Relaxed structures: La3Pt2NiIn3

One point defect at a time was put into La3Pt2NiIn3: Pt vacancy; Ni-on-Pt antisite. The perfect cell has 27 atoms. Its lattice was held, and the atoms relaxed.

La3Pt2NiIn3 (P31m), relaxed in r2SCAN:
{"group": "P31m", "cell": {"a": 7.688, "c": 4.124}, "sites": [["In", "3c", 0, 0.7643, 0.5002], ["La", "3c", 0, 0.4156, 0], ["Ni", "1a", 0, 0, 0], ["Pt", "2b", "1/3", "2/3", 0.4998]]}

La3Pt2NiIn3 (P31m), relaxed in PBEsol:
{"group": "P31m", "cell": {"a": 7.582, "c": 4.092}, "sites": [["In", "3c", 0, 0.7623, 0.5002], ["La", "3c", 0, 0.4144, 0], ["Ni", "1a", 0, 0, 0], ["Pt", "2b", "1/3", "2/3", 0.4998]]}

La3Pt2NiIn3 (P31m), relaxed in r2SCAN+rVV10:
{"group": "P31m", "cell": {"a": 7.639, "c": 4.112}, "sites": [["In", "3c", 0, 0.7641, 0.5002], ["La", "3c", 0, 0.4153, 0], ["Ni", "1a", 0, 0, 0], ["Pt", "2b", "1/3", "2/3", 0.4998]]}

A neutral Pt vacancy in La3Pt2NiIn3 (P31m), 27-atom cell, relaxed in r2SCAN:
{"group": "R3", "cell": {"a": 13.315, "c": 12.371}, "sites": [["In", "9b", 0.0769, 0.5889, 0.8332], ["In", "9b", 0.0771, 0.5871, 0.5003], ["In", "9b", 0.0778, 0.8239, 0.5003], ["La", "9b", 0.194, 0.4713, 0.0022], ["La", "9b", 0.194, 0.47, 0.6636], ["La", "9b", 0.1947, 0.4714, 0.3339], ["Ni", "9b", 0.0006, 0.666, 0.3334], ["Pt", "3a", 0, 0, 0.4979], ["Pt", "3a", 0, 0, 0.8353], ["Pt", "9b", 0.0002, 0.3312, 0.1664]]}

A neutral Pt vacancy in La3Pt2NiIn3 (P31m), 27-atom cell, relaxed in PBEsol:
{"group": "R3", "cell": {"a": 13.132, "c": 12.275}, "sites": [["In", "9b", 0.0779, 0.5883, 0.8332], ["In", "9b", 0.0781, 0.5865, 0.5004], ["In", "9b", 0.0789, 0.8254, 0.5002], ["La", "9b", 0.1945, 0.4698, 0.6641], ["La", "9b", 0.1947, 0.4711, 0.0018], ["La", "9b", 0.1951, 0.4711, 0.3339], ["Ni", "9b", 0.0005, 0.6661, 0.3334], ["Pt", "3a", 0, 0, 0.4982], ["Pt", "3a", 0, 0, 0.835], ["Pt", "9b", 0.0005, 0.3316, 0.1664]]}

A neutral Pt vacancy in La3Pt2NiIn3 (P31m), 27-atom cell, relaxed in r2SCAN+rVV10:
{"group": "R3", "cell": {"a": 13.231, "c": 12.337}, "sites": [["In", "9b", 0.0768, 0.5886, 0.833], ["In", "9b", 0.0773, 0.587, 0.5003], ["In", "9b", 0.0781, 0.8241, 0.5004], ["La", "9b", 0.1944, 0.4705, 0.6642], ["La", "9b", 0.1946, 0.4717, 0.0017], ["La", "9b", 0.1946, 0.4712, 0.3339], ["Ni", "9b", 0.0005, 0.6678, 0.6667], ["Pt", "3a", 0, 0, 0.4982], ["Pt", "3a", 0, 0, 0.8351], ["Pt", "9b", 0.0002, 0.3315, 0.1665]]}

A neutral Ni-on-Pt antisite in La3Pt2NiIn3 (P31m), 27-atom cell, relaxed in r2SCAN:
{"group": "R3", "cell": {"a": 13.315, "c": 12.371}, "sites": [["In", "9b", 0.0767, 0.8268, 0.1668], ["In", "9b", 0.0779, 0.5886, 0.1671], ["In", "9b", 0.078, 0.5879, 0.4997], ["La", "9b", 0.1932, 0.0553, 0.0004], ["La", "9b", 0.1939, 0.0562, 0.3334], ["La", "9b", 0.1942, 0.4711, 0.3328], ["Ni", "3a", 0, 0, 0.1663], ["Ni", "9b", 0.0006, 0.6669, 0], ["Pt", "3a", 0, 0, 0.4998], ["Pt", "3a", 0, 0, 0.8333], ["Pt", "9b", 0.0003, 0.333, 0.1666]]}

A neutral Ni-on-Pt antisite in La3Pt2NiIn3 (P31m), 27-atom cell, relaxed in PBEsol:
{"group": "R3", "cell": {"a": 13.132, "c": 12.275}, "sites": [["In", "9b", 0.0774, 0.8278, 0.1667], ["In", "9b", 0.0787, 0.5878, 0.1672], ["In", "9b", 0.0787, 0.5872, 0.4997], ["La", "9b", 0.1934, 0.0561, 0.0005], ["La", "9b", 0.1941, 0.0569, 0.3333], ["La", "9b", 0.1945, 0.4706, 0.3329], ["Ni", "3a", 0, 0, 0.1664], ["Ni", "9b", 0.0008, 0.6671, 0], ["Pt", "3a", 0, 0, 0.5], ["Pt", "3a", 0, 0, 0.833], ["Pt", "9b", 0.0003, 0.3329, 0.1666]]}

A neutral Ni-on-Pt antisite in La3Pt2NiIn3 (P31m), 27-atom cell, relaxed in r2SCAN+rVV10:
{"group": "R3", "cell": {"a": 13.231, "c": 12.337}, "sites": [["In", "9b", 0.0768, 0.8268, 0.1667], ["In", "9b", 0.078, 0.5885, 0.1671], ["In", "9b", 0.0782, 0.5878, 0.4997], ["La", "9b", 0.1931, 0.0555, 0.0005], ["La", "9b", 0.1938, 0.0563, 0.3333], ["La", "9b", 0.1942, 0.471, 0.3328], ["Ni", "3a", 0, 0, 0.1664], ["Ni", "9b", 0.0006, 0.667, 0], ["Pt", "3a", 0, 0, 0.4999], ["Pt", "3a", 0, 0, 0.8331], ["Pt", "9b", 0.0003, 0.333, 0.1666]]}
